Relaxed surfaces of BaThAl2O6 (P-1)

Miller indices refer to the conventional cell with roughly a = 5.9 Å, b = 5.9 Å, c = 10.6 Å, alpha = 100.1°, beta = 85.4°, gamma = 119.9°. A slab's termination, or an adsorbate's site, needn't be the most stable one. Unless it was free, the lattice is the bulk crystal's, which may come from another functional.

A (001) slab (4 Al, 2 Ba, 12 O and 2 Th atoms), relaxed in r2SCAN:
20
Lattice="5.895 0 0 2.9222 5.1161 0 0 0 23.6934" pbc="T T F"
Ba 4.885 1.69 8.036
O 1.895 1.697 8.184
O 3.43 4.213 8.177
O 6.388 4.316 8.275
Al 1.941 0 8.752
Al 1.947 3.398 8.754
O 1.773 0.056 10.51
O 5.084 2.04 10.484
O 2.083 3.281 10.512
Th 6.86 1.753 11.844
Th 3.956 3.438 11.85
O 0.225 0.02 13.184
O 2.838 1.911 13.181
O 5.732 3.151 13.209
Al 0.057 0.076 14.941
Al 2.974 1.794 14.939
O 4.428 0.875 15.418
O 1.491 0.979 15.517
O 3.026 3.494 15.51
Ba 5.93 3.501 15.657

A (001) slab with F added as an adsorbate (4 Al, 2 Ba, 1 F, 12 O and 2 Th atoms, net moment 1 μB), relaxed in r2SCAN with the first 11 atoms held:
21
Lattice="2.9222 5.1161 0 -5.895 0 0 0 0 23.6934" pbc="T T F"
Ba -1.01 1.69 6.786
O -4 1.697 6.934
O -2.465 4.213 6.927
O 0.493 4.316 7.025
Al -3.954 0 7.502
Al -3.948 3.398 7.504
O -0.811 2.04 9.234
O -4.122 0.056 9.26
O -3.812 3.281 9.262
Th 0.965 1.753 10.594
Th -1.939 3.438 10.6
O -2.903 1.675 11.675
O -0.109 3.171 11.913
O -5.62 0.013 11.985
Al -2.798 1.627 13.425
O -2.561 3.379 13.667
Al -5.722 0.053 13.885
O -1.465 0.724 14.062
O -4.356 1.19 14.053
Ba 0.124 3.451 14.497
F -2.665 4.65 15.617

A (001) slab with F added as an adsorbate (4 Al, 2 Ba, 1 F, 12 O and 2 Th atoms, net moment 1 μB), relaxed in r2SCAN with the first 11 atoms held:
21
Lattice="2.9222 5.1161 0 -5.895 0 0 0 0 23.6934" pbc="T T F"
Ba -1.01 1.69 6.786
O -4 1.697 6.934
O -2.465 4.213 6.927
O 0.493 4.316 7.025
Al -3.954 0 7.502
Al -3.948 3.398 7.504
O -0.811 2.04 9.234
O -4.122 0.056 9.26
O -3.812 3.281 9.262
Th 0.965 1.753 10.594
Th -1.939 3.438 10.6
O -0.067 0.034 11.668
O -0.172 3.209 11.909
O -3.082 1.947 11.981
Al -0.146 0.109 13.418
O -4.654 1.197 13.661
Al -2.995 1.892 13.891
O -2.71 3.652 14.033
O -1.594 0.807 14.062
Ba -0.036 3.553 14.495
F -3.504 1.779 15.622

A (001) slab with F added as an adsorbate (4 Al, 2 Ba, 1 F, 12 O and 2 Th atoms, net moment 1 μB), relaxed in r2SCAN with the first 11 atoms held:
21
Lattice="2.9222 5.1161 0 -5.895 0 0 0 0 23.6934" pbc="T T F"
Ba -1.01 1.69 6.786
O -4 1.697 6.934
O -2.465 4.213 6.927
O 0.493 4.316 7.025
Al -3.954 0 7.502
Al -3.948 3.398 7.504
O -0.811 2.04 9.234
O -4.122 0.056 9.26
O -3.812 3.281 9.262
Th 0.965 1.753 10.594
Th -1.939 3.438 10.6
O -5.739 0.008 11.884
O -3.03 1.824 11.887
O -0.193 3.1 11.98
Al 0.03 0.085 13.629
Al -2.927 1.633 13.627
O -2.88 3.418 13.996
O -1.495 0.77 14.159
O -4.429 0.922 14.211
Ba -0.022 3.407 14.644
F -2.181 3.364 15.981

A (001) slab (4 Al, 2 Ba, 12 O and 2 Th atoms), relaxed in HSE06+D4 with the first 11 atoms held:
20
Lattice="2.9222 5.1161 0 -5.895 0 0 0 0 23.6934" pbc="T T F"
Ba -1.01 1.69 6.786
O -4 1.697 6.934
O -2.465 4.213 6.927
O 0.493 4.316 7.025
Al -3.954 0 7.502
Al -3.948 3.398 7.504
O -0.811 2.04 9.234
O -4.122 0.056 9.26
O -3.812 3.281 9.262
Th 0.965 1.753 10.594
Th -1.939 3.438 10.6
O -5.665 0.02 11.91
O -3.061 1.918 11.908
O -0.166 3.147 11.943
Al -5.839 0.078 13.663
Al -2.921 1.796 13.661
O -1.475 0.863 14.132
O -4.411 0.991 14.234
O -2.857 3.495 14.227
Ba 0.038 3.506 14.359

A (001) slab with F added as an adsorbate (4 Al, 2 Ba, 1 F, 12 O and 2 Th atoms, net moment 1 μB), relaxed in HSE06+D4 with the first 11 atoms held:
21
Lattice="2.9222 5.1161 0 -5.895 0 0 0 0 23.6934" pbc="T T F"
Ba -1.01 1.69 6.786
O -4 1.697 6.934
O -2.465 4.213 6.927
O 0.493 4.316 7.025
Al -3.954 0 7.502
Al -3.948 3.398 7.504
O -0.811 2.04 9.234
O -4.122 0.056 9.26
O -3.812 3.281 9.262
Th 0.965 1.753 10.594
Th -1.939 3.438 10.6
O -5.727 0.007 11.868
O -3.04 1.843 11.87
O -0.197 3.094 11.974
Al 0.027 0.099 13.602
Al -2.93 1.641 13.599
O -2.887 3.429 13.99
O -1.503 0.772 14.122
O -4.434 0.938 14.181
Ba -0.012 3.421 14.57
F -2.183 3.387 15.905
